Relaxed structures: Cu(111) on La2SiO5(100) (X1 oxyorthosilicate structure)

The metal film is strained to fit the substrate, and the learned potential PET-MAD placed it. DFT then relaxed the substrate's upper half and the film's two nearest planes, with the rest of the film rigid.

The substrate's slab alone (16 La, 40 O and 8 Si atoms), relaxed in r2SCAN+rVV10:
64
Lattice="-7.4629 0 0 0 -14.0626 0 0 0 26.344" pbc="T T F"
O -7.01 -11.98 5.517
O -2.059 -10.687 5.5
O -4.18 -8.465 5.518
O -1.668 -7.17 5.501
O -7.01 -4.949 5.517
O -2.059 -3.655 5.5
O -4.18 -1.433 5.518
O -1.668 -0.139 5.501
La -4.406 -10.791 5.561
La -6.784 -7.275 5.561
La -4.406 -3.76 5.561
La -6.784 -0.244 5.561
Si -0.591 -10.869 6.141
Si -3.137 -7.353 6.142
Si -0.591 -3.838 6.141
Si -3.137 -0.322 6.142
O -4.153 -13.062 6.192
O -7.038 -9.546 6.192
O -4.153 -6.03 6.192
O -7.038 -2.514 6.192
O -0.87 -11.12 7.774
O -4.633 -10.756 7.823
O -2.858 -7.604 7.774
O -6.56 -7.241 7.823
O -0.87 -4.089 7.774
O -4.633 -3.725 7.823
O -2.858 -0.572 7.774
O -6.56 -0.209 7.823
La -4.654 -13.073 8.697
La -6.54 -9.557 8.697
La -4.654 -6.041 8.697
La -6.54 -2.526 8.697
La -0.937 -13.291 8.993
La -2.793 -9.776 8.993
La -0.937 -6.26 8.993
La -2.793 -2.745 8.993
O -2.84 -12.123 9.839
O -0.891 -8.607 9.84
O -2.84 -5.092 9.839
O -0.891 -1.576 9.84
O -6.592 -11.777 9.889
O -4.602 -8.261 9.889
O -6.592 -4.746 9.889
O -4.602 -1.23 9.889
O -0.429 -13.324 11.488
Si -6.869 -12.005 11.528
O -3.303 -9.808 11.487
Si -4.325 -8.49 11.527
O -0.429 -6.292 11.488
Si -6.869 -4.974 11.528
O -3.303 -2.777 11.487
Si -4.325 -1.458 11.527
La -3.066 -12.085 12.107
O -0.446 -10.883 12.135
La -0.665 -8.569 12.107
O -3.286 -7.368 12.134
La -3.066 -5.053 12.107
O -0.446 -3.852 12.135
La -0.665 -1.538 12.107
O -3.286 -0.337 12.134
O -5.407 -12.179 12.179
O -5.787 -8.664 12.178
O -5.407 -5.148 12.179
O -5.787 -1.633 12.178

The strained film alone (72 Cu atoms), relaxed in r2SCAN+rVV10:
72
Lattice="-7.4629 0 0 0 -14.0626 0 0 0 26.344" pbc="T T F"
Cu -5.995 -13.771 14.472
Cu -3.508 -13.771 14.472
Cu -1.02 -13.771 14.472
Cu -7.239 -11.427 14.472
Cu -4.752 -11.427 14.472
Cu -2.264 -11.427 14.472
Cu -5.995 -9.084 14.472
Cu -3.508 -9.084 14.472
Cu -1.02 -9.084 14.472
Cu -7.239 -6.74 14.472
Cu -4.752 -6.74 14.472
Cu -2.264 -6.74 14.472
Cu -5.995 -4.396 14.472
Cu -3.508 -4.396 14.472
Cu -1.02 -4.396 14.472
Cu -7.239 -2.052 14.472
Cu -4.752 -2.052 14.472
Cu -2.264 -2.052 14.472
Cu -5.996 -12.298 16.463
Cu -3.509 -12.298 16.463
Cu -1.021 -12.298 16.463
Cu -7.24 -9.954 16.463
Cu -4.753 -9.954 16.463
Cu -2.265 -9.954 16.463
Cu -5.996 -7.61 16.463
Cu -3.509 -7.61 16.463
Cu -1.021 -7.61 16.463
Cu -7.24 -5.267 16.463
Cu -4.753 -5.267 16.463
Cu -2.265 -5.267 16.463
Cu -5.996 -2.923 16.463
Cu -3.509 -2.923 16.463
Cu -1.021 -2.923 16.463
Cu -7.24 -0.579 16.463
Cu -4.753 -0.579 16.463
Cu -2.265 -0.579 16.463
Cu -7.241 -13.169 18.471
Cu -4.754 -13.169 18.471
Cu -2.266 -13.169 18.471
Cu -5.997 -10.825 18.471
Cu -3.51 -10.825 18.471
Cu -1.022 -10.825 18.471
Cu -7.241 -8.481 18.471
Cu -4.754 -8.481 18.471
Cu -2.266 -8.481 18.471
Cu -5.997 -6.138 18.471
Cu -3.51 -6.138 18.471
Cu -1.022 -6.138 18.471
Cu -7.241 -3.794 18.471
Cu -4.754 -3.794 18.471
Cu -2.266 -3.794 18.471
Cu -5.997 -1.45 18.471
Cu -3.51 -1.45 18.471
Cu -1.022 -1.45 18.471
Cu -5.997 -13.95 20.527
Cu -3.51 -13.95 20.527
Cu -1.022 -13.95 20.527
Cu -7.241 -11.607 20.527
Cu -4.754 -11.607 20.527
Cu -2.266 -11.607 20.527
Cu -5.997 -9.263 20.527
Cu -3.51 -9.263 20.527
Cu -1.022 -9.263 20.527
Cu -7.241 -6.919 20.527
Cu -4.754 -6.919 20.527
Cu -2.266 -6.919 20.527
Cu -5.997 -4.575 20.527
Cu -3.51 -4.575 20.527
Cu -1.022 -4.575 20.527
Cu -7.241 -2.231 20.527
Cu -4.754 -2.231 20.527
Cu -2.266 -2.231 20.527
